Relaxed structures: Fm-3m Ag(100) on Fd-3m Ge(111)

5 cells of Ag(100) on 3 of Ge(111), with [001] along [10-1]; the film is strained by +1.8% and −2.0% in the plane and +0.2% along its normal. The learned potential PET-MAD placed the film on the substrate, for up to three pairs of terminations. DFT then relaxed up to 6 Å on each side of the interface, with the rest of the substrate held and the rest of the film rigid, and the same atoms of each slab alone.

The interface (Ag30Ge42H3), relaxed in r2SCAN+rVV10:
75
Lattice="4.0008 0 0 -2.0004 10.3944 0 0 0 48" pbc="T T F"
H 2.011 1.156 6.75
H 0.01 4.621 6.75
H 2.011 8.085 6.75
Ge 2.009 1.157 8.292
Ge 0.009 4.622 8.292
Ge 2.009 8.086 8.292
Ge 0.008 2.312 9.071
Ge 2.008 5.776 9.071
Ge 0.008 9.241 9.071
Ge 0.007 2.311 11.516
Ge 2.008 5.775 11.516
Ge 0.007 9.24 11.516
Ge 0.007 0 12.338
Ge 2.007 3.465 12.338
Ge 0.007 6.93 12.338
Ge 0 0 14.787
Ge 2 3.465 14.787
Ge 0 6.93 14.787
Ge 2 1.155 15.604
Ge 0 4.62 15.604
Ge 2 8.085 15.604
Ge 2 1.155 18.054
Ge 0 4.62 18.054
Ge 2 8.085 18.054
Ge 0 2.31 18.87
Ge 2 5.775 18.87
Ge 0 9.239 18.87
Ge 0 2.31 21.32
Ge 2 5.775 21.32
Ge 0 9.239 21.32
Ge 0 0 22.137
Ge 2 3.465 22.137
Ge 0 6.93 22.137
Ge 0.014 0.011 24.598
Ge 1.992 3.47 24.603
Ge -0.013 6.93 24.594
Ge 2.018 1.161 25.423
Ge -0.013 4.626 25.423
Ge 1.985 8.093 25.391
Ge 2.032 1.145 27.899
Ge -0.06 4.62 27.898
Ge 2.015 8.083 27.852
Ge 1.927 5.792 28.748
Ge 0.011 9.213 28.738
Ge 0.043 2.31 28.76
Ag 1.014 7.562 30.933
Ag 3.048 1.33 31.04
Ag 0.99 3.394 31.036
Ag -1.035 5.484 31.093
Ag -0.933 9.639 31.104
Ag 1.033 1.322 33.096
Ag 2.999 3.405 33.094
Ag 0.988 5.486 33.079
Ag -0.982 7.558 33.083
Ag 1.049 9.637 33.085
Ag 3.024 1.323 35.121
Ag 1.012 3.404 35.123
Ag -0.993 5.486 35.123
Ag 1.018 7.56 35.115
Ag -0.972 9.633 35.127
Ag 1.018 1.323 37.174
Ag 3.018 3.402 37.174
Ag 1.018 5.48 37.174
Ag -0.982 7.559 37.174
Ag 1.018 9.638 37.174
Ag 3.015 1.32 39.227
Ag 1.015 3.399 39.227
Ag -0.986 5.477 39.227
Ag 1.015 7.556 39.227
Ag -0.986 9.635 39.227
Ag 1.014 1.321 41.24
Ag 3.014 3.4 41.24
Ag 1.014 5.479 41.24
Ag -0.987 7.558 41.24
Ag 1.014 9.637 41.24

The strained slab of Fm-3m Ag(100) alone (Ag30), relaxed in r2SCAN+rVV10:
30
Lattice="4.0008 0 0 -2.0004 10.3944 0 0 0 24" pbc="T T F"
Ag 3.019 1.321 6.93
Ag 1.019 3.4 6.93
Ag -0.982 5.479 6.93
Ag 1.019 7.558 6.93
Ag -0.982 9.636 6.93
Ag 1.019 1.321 8.94
Ag 3.019 3.4 8.94
Ag 1.019 5.478 8.94
Ag -0.982 7.557 8.94
Ag 1.019 9.636 8.94
Ag 3.02 1.321 10.964
Ag 1.02 3.399 10.964
Ag -0.981 5.478 10.964
Ag 1.02 7.557 10.964
Ag -0.981 9.636 10.964
Ag 1.02 1.321 13.021
Ag 3.021 3.4 13.021
Ag 1.02 5.478 13.021
Ag -0.98 7.557 13.021
Ag 1.02 9.636 13.021
Ag 3.018 1.318 15.074
Ag 1.017 3.397 15.074
Ag -0.983 5.475 15.074
Ag 1.017 7.554 15.074
Ag -0.983 9.633 15.074
Ag 1.016 1.319 17.087
Ag 3.016 3.398 17.087
Ag 1.016 5.477 17.087
Ag -0.984 7.556 17.087
Ag 1.016 9.635 17.087
